Relaxed structures from a DFT study of the aqueous cleavage of the Ge-O bond of Ge(OH)3-OSiH3 (a cluster model of SiGe's oxide) by H2PO4⁻; 3 further explicit waters

They can include metastable forms and fragments. Learned potentials proposed many of the starting structures.

The reactants' complex (1 Ge, 14 H, 11 O, 1 P and 1 Si atoms, charge -1, singlet), relaxed in B3LYP-D4 in a continuum of water:
28
pbc="F F F"
O -1.493 0.121 -0.819
Ge -0.796 -1.483 -0.49
O 0.966 -1.421 -0.333
O -1.589 -2.273 0.88
O -1.142 -2.484 -1.899
Si -0.618 -2.591 -3.462
O 0.468 2.632 1.542
P 1.645 1.724 1.326
O 2.195 1.867 -0.162
O 2.913 2.211 2.188
O 1.467 0.267 1.682
O -0.737 -0.682 2.927
O 0.336 1.76 -2.015
O -1.943 1.418 1.466
H -1.709 0.616 0.03
H 1.225 -0.798 0.402
H -1.339 -1.802 1.717
H -1.747 -3.083 -4.284
H -0.178 -1.26 -3.952
H 0.515 -3.543 -3.555
H 1.485 1.823 -0.88
H 3.1 3.162 2.108
H 0.123 -0.333 2.57
H -0.571 -0.94 3.845
H 0.659 1.295 -2.803
H -0.36 1.166 -1.635
H -1.781 0.7 2.111
H -1.094 1.933 1.497

The products' complex (1 Ge, 14 H, 11 O, 1 P and 1 Si atoms, charge -1, singlet), relaxed in B3LYP-D4 in a continuum of water:
28
pbc="F F F"
O 1.577 0.803 2.23
Ge 0.052 -0.077 2.336
O -1.212 1.109 2.702
O 0.119 -1.312 3.581
O 1.147 2.035 -0.174
Si -0.137 3.012 -0.544
O 1.237 -2.624 0.016
P 0.422 -1.459 -0.46
O 1.178 -0.364 -1.185
O -0.751 -2.015 -1.374
O -0.388 -0.8 0.755
O 0.32 0.569 -3.589
O -2.11 -0.095 -2.575
O 1.097 -3.555 2.515
H 1.558 1.383 1.428
H -2.103 0.72 2.724
H 0.481 -2.178 3.228
H -0.189 4.067 0.494
H -1.407 2.241 -0.548
H 0.037 3.639 -1.879
H 1.18 1.125 -0.608
H -1.314 -1.299 -1.807
H 0.718 0.244 -2.742
H 0.603 1.493 -3.671
H -1.317 0.293 -3.026
H -2.377 0.571 -1.923
H 0.445 -4.272 2.532
H 1.133 -3.257 1.565

An intermediate (1 Ge, 14 H, 11 O, 1 P and 1 Si atoms, charge -1, singlet), relaxed in B3LYP-D4 in a continuum of water:
28
pbc="F F F"
O 0.216 -0.896 1.534
Ge 0.994 -0.253 0.035
O 2.764 -0.421 -0.203
O -0.042 0.4 -1.315
O 1.179 1.458 0.777
Si 2.483 2.416 1.044
O 0.521 -3.91 -2.446
P -0.118 -2.747 -1.78
O -0.509 -1.646 -2.867
O -1.465 -3.212 -1.095
O 0.742 -2.037 -0.715
O -2.311 -1.733 0.85
O -1.327 2.266 1.611
O -2.687 0.747 -0.291
H 0.193 -0.195 2.205
H 2.963 -1.271 -0.627
H 0.085 1.358 -1.411
H 1.988 3.681 1.646
H 3.201 2.744 -0.215
H 3.449 1.795 1.987
H -0.425 -0.73 -2.479
H -1.827 -2.61 -0.352
H -1.434 -1.5 1.236
H -2.607 -0.873 0.461
H -1.393 3.226 1.499
H -0.412 2.037 1.318
H -1.886 0.571 -0.826
H -2.334 1.335 0.417

An intermediate (1 Ge, 14 H, 11 O, 1 P and 1 Si atoms, charge -1, singlet), relaxed in B3LYP-D4 in a continuum of water:
28
pbc="F F F"
O 1.265 2.628 -0.016
Ge 0.601 0.981 -0.246
O -1.169 0.72 -0.119
O 1.677 -0.441 -0.073
O 0.614 0.992 1.816
Si 0.798 2.304 2.854
O 0.697 1.071 -2.118
P -0.245 0.441 -3.232
O -1.665 0.421 -2.699
O 0.271 -1.073 -3.407
O 0.008 1.132 -4.537
O -0.341 -2.863 -1.52
O -1.583 -1.813 0.708
O 0.025 -1.277 2.814
H 1.352 3.076 -0.873
H -1.548 -0.858 0.434
H 1.876 -0.797 -0.954
H 0.508 1.774 4.207
H 2.184 2.813 2.798
H -0.171 3.36 2.502
H -1.521 0.639 -1.054
H 0.008 -1.695 -2.669
H -0.829 -2.532 -0.727
H -0.907 -3.553 -1.896
H -0.585 -1.625 2.113
H -2.52 -2.022 0.844
H 0.791 -1.873 2.813
H 0.408 0.071 2.237
